Relaxed surfaces of ZrSeAs (Immm)

Miller indices refer to the conventional cell with roughly a = 3.7 Å, b = 12.8 Å, c = 5.2 Å. A slab's termination, or an adsorbate's site, needn't be the most stable one. Unless it was free, the lattice is the bulk crystal's, which may come from another functional.

A (011) slab (6 As, 6 Se and 6 Zr atoms), relaxed in r2SCAN+D4:
18
Lattice="3.6701 0 0 1.835 6.9175 0 0 0 27.4721" pbc="T T F"
Se 1.835 3.299 7.225
As 3.67 6.437 7.557
Zr 3.67 1.645 8.249
Zr 1.835 5.2 9.357
As 1.835 0.325 9.888
Se 3.67 3.395 10.281
Se 1.835 5.418 12.261
As 1.835 1.507 12.591
Zr 3.67 3.577 13.102
Zr 3.67 0.364 14.37
As 1.835 2.433 14.882
Se 3.67 5.44 15.211
Se 3.67 0.545 17.191
As 1.835 3.615 17.584
Zr 3.67 5.657 18.115
Zr 3.67 2.295 19.223
As 1.835 4.42 19.915
Se 1.835 0.641 20.247

A (001) slab (10 As, 10 Se and 10 Zr atoms), relaxed in r2SCAN+D4 with the first 8 atoms held:
30
Lattice="3.6701 0 0 0 12.812 0 0 0 28.1829" pbc="T T F"
As 1.835 0 12.721
As 0 6.406 12.852
Zr 0 1.689 14.091
Se 1.835 3.713 14.091
Se 1.835 9.099 14.091
Zr 0 11.123 14.091
As 0 6.406 15.331
As 1.835 0 15.462
As 1.835 0 7.568
Se 1.835 3.71 8.675
Se 1.835 9.102 8.675
Zr 0 1.79 8.943
Zr 0 11.022 8.943
As 1.835 0 10.048
As 0 6.406 10.275
Se 0 2.664 11.485
Zr 1.835 4.678 11.461
Zr 1.835 8.134 11.461
Se 0 10.148 11.485
Se 0 2.664 16.697
Zr 1.835 4.678 16.722
Zr 1.835 8.134 16.722
Se 0 10.148 16.697
As 0 6.406 17.908
As 1.835 0 18.134
Zr 0 1.79 19.24
Zr 0 11.022 19.24
Se 1.835 3.71 19.508
Se 1.835 9.102 19.508
As 1.835 0 20.615
